Relaxed surfaces of VAl2O4 (P4122)

Miller indices refer to the conventional cell with roughly a = 5.8 Å, c = 8.1 Å. A slab's termination, or an adsorbate's site, needn't be the most stable one. Unless it was free, the lattice is the bulk crystal's, which may come from another functional.

A (110) slab (24 Al, 48 O and 12 V atoms), relaxed in r2SCAN+U:
84
Lattice="8.01 0 0 0 8.1771 0 0 0 27.0004" pbc="T T F"
Al 6.305 7.787 7.525
O 7.759 6.947 8.228
O 4.569 7.263 8.233
O 2.037 1.125 8.324
O 6.073 1.224 8.266
V 1.893 7.219 8.325
V 3.934 1.044 8.426
O 7.901 3.194 8.452
O 6.107 4.912 8.457
O 1.708 5.25 8.538
O 4.27 2.898 8.592
Al 6.084 3.074 8.6
Al 7.944 5.039 8.584
Al 1.04 2.156 9.351
Al 5.044 5.995 9.413
V 6.039 0.964 10.403
Al 4.008 3.044 10.429
O 2.115 3.213 10.373
O 3.914 4.983 10.358
O 0.054 5.09 10.434
Al 2.012 5.143 10.358
O 2.139 7.077 10.4
V 0.005 7.212 10.366
O 0.127 1.116 10.534
O 3.93 1.104 10.456
O 5.955 3.083 10.451
O 5.932 7.053 10.581
Al 7.024 4.085 11.484
Al 3.013 8.166 11.513
O 4.116 2.966 12.35
O 1.916 5.226 12.319
O 6.12 0.891 12.508
Al 0.025 1.042 12.452
O 7.933 2.927 12.452
V 2.021 3.128 12.482
V 4.005 5.069 12.485
O 6.111 5.241 12.457
Al 6.028 7.132 12.474
O 7.943 7.29 12.492
O 1.933 0.985 12.587
O 4.111 7.197 12.593
Al 5.025 1.955 13.509
Al 1.02 6.222 13.491
O 0.106 0.98 14.407
O 5.938 7.192 14.413
O 3.938 0.887 14.509
Al 2.023 1.045 14.527
O 2.106 2.936 14.543
V 0 3.108 14.516
V 6.026 5.049 14.518
O 3.928 5.25 14.548
Al 4.03 7.135 14.548
O 2.115 7.286 14.492
O 5.921 2.951 14.681
O 0.111 5.211 14.651
Al 7.018 0.011 15.488
Al 3.019 4.092 15.517
O 1.927 1.124 16.42
O 1.95 5.094 16.549
O 4.132 7.061 16.467
O 7.935 7.073 16.545
V 4.01 0.965 16.634
O 6.144 1.1 16.6
Al 6.017 3.034 16.642
O 4.059 3.087 16.567
O 7.919 3.194 16.642
O 6.12 4.964 16.627
Al 0.003 5.133 16.571
V 2.034 7.213 16.597
Al 1.039 2.183 17.588
Al 5.045 6.022 17.649
Al 3.939 3.138 18.416
Al 2.079 5.104 18.4
O 0.265 5.279 18.408
O 5.713 2.927 18.463
O 2.102 3.265 18.543
O 3.896 4.983 18.548
V 7.939 7.133 18.575
V 5.898 0.958 18.675
O 2.068 6.953 18.735
O 6.042 7.052 18.676
O 0.564 0.914 18.767
O 3.754 1.23 18.772
Al 2.3 0.39 19.476

A (110) slab (24 Al, 48 O and 12 V atoms), relaxed in r2SCAN+U:
84
Lattice="8.01 0 0 0 8.1771 0 0 0 26.6508" pbc="T T F"
Al 3.004 0 7.181
O 0.118 2.706 8.09
O 5.889 5.472 8.09
O 3.972 3.08 8.242
O 2.035 5.097 8.242
O 6.111 0.886 8.296
V 1.93 3.14 8.264
V 4.078 5.037 8.264
O 7.906 7.292 8.296
Al 7.984 0.943 8.396
O 1.923 1 8.393
O 4.084 7.177 8.393
Al 6.034 7.234 8.396
Al 4.996 1.983 9.197
Al 1.011 6.194 9.197
O 3.92 0.907 10.245
O 0.106 0.98 10.246
V 8.005 3.097 10.165
V 6.013 5.081 10.165
O 5.901 7.197 10.246
O 2.087 7.27 10.245
Al 2.029 1.029 10.293
O 2.092 2.955 10.288
O 3.916 5.222 10.288
Al 3.978 7.148 10.293
O 5.917 3.002 10.357
O 0.091 5.176 10.357
Al 7.009 0 11.27
Al 3.004 4.089 11.341
O 1.915 1.121 12.197
O 6.11 1.168 12.243
O 7.907 7.009 12.244
O 4.092 7.056 12.196
V 4.012 0.982 12.346
Al 6.005 3.056 12.267
O 7.919 3.199 12.306
O 6.098 4.978 12.306
Al 0.002 5.121 12.267
V 1.995 7.195 12.346
O 4.095 3.114 12.419
O 1.912 5.064 12.419
Al 1.001 2.148 13.325
Al 5.006 6.029 13.325
O 5.917 3.113 14.232
O 0.09 5.063 14.232
V 6 0.982 14.305
O 2.093 3.199 14.345
O 3.914 4.978 14.345
V 0.007 7.195 14.305
O 3.902 1.168 14.407
Al 4.007 3.056 14.384
Al 2 5.121 14.384
O 2.105 7.009 14.407
O 0.087 1.121 14.454
O 5.92 7.056 14.454
Al 7.009 4.088 15.31
Al 3.004 0 15.38
O 4.096 3.001 16.294
O 1.912 5.176 16.294
O 6.092 0.907 16.406
O 1.896 0.98 16.405
Al 7.983 1.029 16.358
O 7.921 2.955 16.363
O 6.097 5.222 16.363
Al 6.034 7.148 16.358
O 4.111 7.197 16.405
O 7.925 7.27 16.406
V 2.008 3.097 16.485
V 4 5.08 16.486
Al 5.016 1.983 17.453
Al 0.991 6.194 17.454
Al 2.029 0.943 18.255
O 0.079 1 18.258
Al 3.979 7.234 18.255
O 5.928 7.177 18.258
O 3.901 0.885 18.355
V 0.073 3.14 18.387
O 6.04 3.08 18.408
V 5.935 5.037 18.387
O 7.977 5.097 18.409
O 2.106 7.291 18.354
O 1.884 2.705 18.561
O 4.123 5.471 18.561
Al 7.009 0 19.469

A (001) slab (16 Al, 32 O and 8 V atoms, net moment 0.9 μB), relaxed in r2SCAN+U with the first 23 atoms held:
56
Lattice="5.7821 0 0 0 5.7821 0 0 0 29.6861" pbc="T T F"
O 4.195 0.029 12.179
O 1.558 2.824 12.192
V 0 1.382 12.286
Al 2.891 1.416 12.286
O 1.587 0.029 12.394
O 4.224 2.824 12.38
Al 1.507 4.275 13.287
O 2.958 1.558 14.195
O 5.753 4.195 14.181
V 4.4 0 14.289
Al 4.366 2.891 14.289
O 5.753 1.587 14.396
O 2.958 4.224 14.383
Al 1.507 1.507 15.29
O 4.224 2.958 16.197
O 1.587 5.753 16.184
V 0 4.4 16.291
Al 2.891 4.366 16.291
O 1.558 2.958 16.385
O 4.195 5.753 16.399
Al 4.275 1.507 17.292
O 0.029 1.587 18.186
O 2.824 4.224 18.2
Al 1.489 1.501 7.254
V 5.754 4.378 8.238
O 1.632 5.684 8.174
O 4.186 3.02 8.256
O 1.577 2.997 8.385
O 4.214 5.728 8.394
Al 2.982 4.371 8.463
Al 4.263 1.516 9.216
O 0.028 1.576 10.163
V 1.374 0.01 10.285
Al 1.407 2.881 10.283
O 2.799 4.242 10.288
O 2.815 1.551 10.376
O 0.033 4.198 10.36
Al 4.294 4.275 11.295
Al 1.425 2.897 18.305
V 1.388 5.779 18.286
O 2.814 1.546 18.384
O 0.041 4.205 18.372
Al 4.288 4.284 19.257
O 4.216 0.027 20.183
O 1.53 2.818 20.213
O 4.264 2.801 20.244
V 0.011 1.377 20.299
Al 2.852 1.412 20.321
O 1.535 0.02 20.394
Al 1.488 4.261 21.409
O 3.109 1.503 22.115
Al 4.332 2.923 22.101
V 4.372 0.032 22.228
O 5.665 4.249 22.186
O 5.554 1.542 22.281
O 3.044 4.239 22.288

A (103) slab (40 Al, 80 O and 20 V atoms, net moment 1.3 μB), relaxed in r2SCAN+U with the first 47 atoms held:
140
Lattice="5.7821 0 0 0 19.1063 0 0 0 26.2068" pbc="T T F"
O 4.195 4.179 10.939
O 4.224 13.772 10.935
O 5.753 8.801 11.011
O 1.587 4.269 11.134
O 1.558 13.851 11.106
O 2.824 18.669 11.087
O 2.958 8.911 11.181
Al 4.366 7.662 11.655
V 1.382 17.215 11.655
O 2.958 6.412 12.128
O 1.558 1.473 12.203
O 1.587 11.054 12.176
O 2.824 15.761 12.222
O 5.753 6.523 12.299
O 4.224 1.552 12.374
O 4.195 11.144 12.37
O 0.029 15.819 12.417
Al 4.275 12.914 12.538
Al 1.507 3.249 12.59
V 0 9.871 12.84
V 0 0.203 12.893
Al 2.891 0.233 12.879
V 4.4 5.037 12.867
Al 2.891 9.841 12.854
Al 1.416 14.59 12.867
Al 1.507 6.825 13.144
Al 4.275 16.266 13.196
O 0.029 13.361 13.316
O 5.753 3.551 13.435
O 4.224 8.522 13.359
O 4.195 18.036 13.363
O 1.558 8.601 13.53
O 2.824 13.42 13.511
O 2.958 3.662 13.605
O 1.587 18.126 13.558
Al 4.366 2.412 14.079
V 1.382 11.966 14.079
O 2.958 1.163 14.552
O 1.587 5.805 14.6
O 2.824 10.511 14.646
O 1.558 15.33 14.627
O 5.753 1.273 14.723
O 4.195 5.895 14.795
O 0.029 10.57 14.842
O 4.224 15.409 14.798
Al 4.275 7.665 14.962
Al 1.507 17.106 15.014
O 2.888 16.745 7.331
O 1.594 2.129 7.436
O 2.816 7.002 7.375
O 5.721 7.425 7.51
O 1.517 11.88 7.463
O 0.034 16.889 7.48
O 4.303 2.466 7.585
O 4.215 11.85 7.676
V 4.38 15.874 7.873
V 0.034 1.236 8.027
Al 4.362 4.149 8.012
Al 1.283 6.479 7.962
V 5.743 10.646 8.065
Al 1.45 13.494 8.058
Al 2.965 1.253 8.178
Al 4.181 7.638 8.214
Al 2.827 10.782 8.208
O 0.145 4.863 8.306
Al 1.524 17.244 8.262
O 4.122 9.442 8.502
O 5.663 14.147 8.486
O 4.252 0.057 8.58
O 2.898 4.699 8.725
O 2.954 14.185 8.699
O 1.55 19.049 8.702
O 1.544 9.612 8.77
V 1.402 3.374 9.178
Al 4.341 12.915 9.154
O 1.54 6.759 9.796
O 2.941 11.717 9.824
O 5.774 11.811 9.83
O 1.591 16.284 9.809
O 2.798 1.936 9.886
O 4.203 16.388 9.872
O 0.03 1.951 9.951
O 4.22 6.799 9.954
Al 1.501 8.538 10.146
Al 4.275 18.18 10.062
V 0.011 5.477 10.425
Al 2.889 5.515 10.408
V 4.398 10.291 10.445
Al 2.901 15.103 10.421
V 5.775 15.127 10.415
Al 1.416 0.698 10.457
Al 4.28 2.408 10.796
Al 1.482 12.077 10.773
O 0.014 18.61 10.907
Al 2.871 4.559 15.24
V 0 4.601 15.25
Al 1.398 9.362 15.294
V 0.01 14.059 15.331
Al 2.893 14.1 15.326
V 4.407 18.898 15.292
Al 1.505 1.518 15.563
Al 4.27 11.042 15.584
O 4.221 3.282 15.809
O 0.004 8.137 15.805
O 4.203 12.802 15.84
O 1.542 3.315 15.88
O 2.788 8.12 15.857
O 0.001 17.451 15.875
O 2.971 17.519 15.923
O 1.597 12.87 16.001
V 1.362 6.705 16.526
Al 4.393 16.283 16.544
O 2.984 15.02 16.996
O 1.567 0.547 17.064
O 2.774 5.222 17.084
O 1.575 10.078 17.071
O 4.202 10.071 17.118
O 5.743 15.099 17.166
O 4.153 0.635 17.294
O 0.078 5.233 17.357
Al 4.254 2.405 17.475
Al 1.559 11.865 17.516
Al 1.398 3.879 17.608
Al 4.287 5.914 17.646
Al 2.924 8.748 17.589
Al 2.856 18.322 17.579
V 0.03 8.826 17.848
V 4.392 13.613 17.802
V 5.764 18.448 17.79
Al 1.517 15.522 17.976
O 4.228 7.541 18.102
O 4.251 17.28 18.082
O 0.061 2.795 18.201
O 2.754 2.92 18.335
O 1.581 7.81 18.294
O 0.006 12.134 18.301
O 1.569 17.245 18.256
O 3.037 12.104 18.458
Al 4.449 11.038 18.692
V 1.408 1.462 18.957

A (211) slab (40 Al, 80 O and 20 V atoms), relaxed in r2SCAN+U with the first 45 atoms held:
140
Lattice="9.8789 0 0 -3.1104 11.0159 0 0 0 26.4206" pbc="T T F"
O 5.887 4.134 11.087
O 0.782 3.908 11.157
O 4.977 6.795 11.242
O 4.02 9.587 11.165
O 0.07 6.829 11.255
Al 6.563 5.815 11.679
V 8.118 0.356 11.758
O 8.96 2.215 12.202
O 6.736 10.234 12.22
O 1.807 10.281 12.224
O 7.42 7.428 12.34
O 3.855 2.051 12.372
O 3.177 4.981 12.395
O 8.149 4.985 12.358
O 2.612 7.653 12.357
Al 0.07 9.853 12.548
Al 1.553 4.324 12.706
V 5.686 1.125 12.908
V 4.871 3.803 12.881
Al -0.829 6.61 12.922
Al 4.076 6.569 12.948
V 0.672 1.038 12.962
Al 3.316 9.359 12.96
Al 6.561 8.77 13.216
Al 8.189 3.412 13.269
O 5.707 5.682 13.417
O -0.104 8.305 13.409
O 2.503 0.144 13.548
O 4.824 8.288 13.454
O 0.635 5.596 13.626
O 4.166 10.933 13.618
O 1.593 2.804 13.703
O 6.565 2.839 13.716
Al 3.179 1.825 14.14
V 1.624 7.382 14.219
O 3.352 6.243 14.681
O -1.577 6.291 14.685
O 2.465 9.24 14.662
O 4.765 0.995 14.819
O 4.035 3.437 14.801
O -0.772 3.663 14.818
O 7.239 9.076 14.833
O -0.207 0.991 14.855
Al 6.565 5.862 15.009
Al 8.048 0.334 15.167
O 8.321 1.807 7.408
O 1.872 7.215 7.397
O 6.767 7.25 7.38
O 5.824 10.054 7.433
O 3.249 1.933 7.511
O 7.41 4.502 7.454
O 0.944 10.209 7.592
O 2.701 4.644 7.658
Al 0.28 6.842 7.93
V 7.159 8.909 7.899
V 2.653 9.064 7.944
V 4.86 0.819 8.016
Al 8.589 3.404 7.99
Al 1.717 1.388 8.109
Al 4.013 3.54 8.198
Al 6.581 5.759 8.247
Al 3.265 6.307 8.207
Al 8.222 0.348 8.288
O -0.08 5.216 8.421
O 4.848 5.261 8.525
O -0.66 8.193 8.541
O 5.514 2.617 8.613
O 0.627 2.611 8.703
O 4.101 7.842 8.729
O -1.538 10.75 8.703
O 3.381 10.892 8.748
Al 0.084 9.815 9.156
V 1.561 4.344 9.269
O 8.246 3.223 9.807
O 4.04 0.445 9.871
O 9.108 0.611 9.921
O 3.221 3.223 9.862
O 2.393 6.147 9.858
O 7.245 6.055 9.947
O 1.662 8.967 9.873
O 6.589 8.952 9.881
Al 6.498 2.811 10.077
Al 4.934 8.297 10.194
V -0.834 5.105 10.419
V -1.617 7.79 10.409
Al -0.112 2.321 10.494
V 4.071 5.031 10.527
Al -2.442 10.536 10.468
Al 2.566 10.593 10.461
Al 3.166 1.738 10.808
Al 1.692 7.427 10.847
O -0.776 9.688 10.927
O 1.437 1.246 10.955
O 6.385 1.26 10.959
V -1.634 10.839 15.331
Al 0.691 2.569 15.442
Al 5.642 2.632 15.408
Al -0.034 5.362 15.415
V -0.797 8.16 15.352
V 4.056 8.048 15.455
Al 3.166 4.769 15.629
Al 1.717 10.452 15.714
O 2.323 1.682 15.899
O 7.115 1.603 16.026
O 1.436 4.298 15.956
O 6.357 4.323 15.952
O 0.793 6.959 16.092
O 5.922 7.13 16.088
O 4.984 9.83 16.075
O 0.087 9.893 16.078
V 8.106 3.367 16.705
Al 6.561 8.886 16.656
O 3.971 5.12 17.141
O -0.883 5.228 17.107
O -0.038 2.274 17.16
O 4.9 2.265 17.2
O -1.683 8.092 17.297
O -2.393 10.454 17.289
O 2.614 10.667 17.3
O 3.212 8.056 17.459
Al 3.164 1.829 17.553
Al 1.56 7.371 17.701
Al -0.685 9.716 17.723
Al 6.528 1.335 17.78
Al 7.965 6.437 17.786
Al 4.204 9.677 17.768
V 0.693 4.069 17.974
V 5.695 4.148 17.992
V 4.929 6.829 17.955
Al -0.191 0.786 18.211
O 5.614 8.667 18.213
O 7.958 0.3 18.277
O 3.091 0.258 18.382
O 7.07 2.897 18.448
O 2.494 3.176 18.469
O 0.612 8.683 18.488
O 1.707 5.835 18.588
O 6.607 5.876 18.589
Al 3.166 4.803 18.738
V 1.61 10.333 19.169
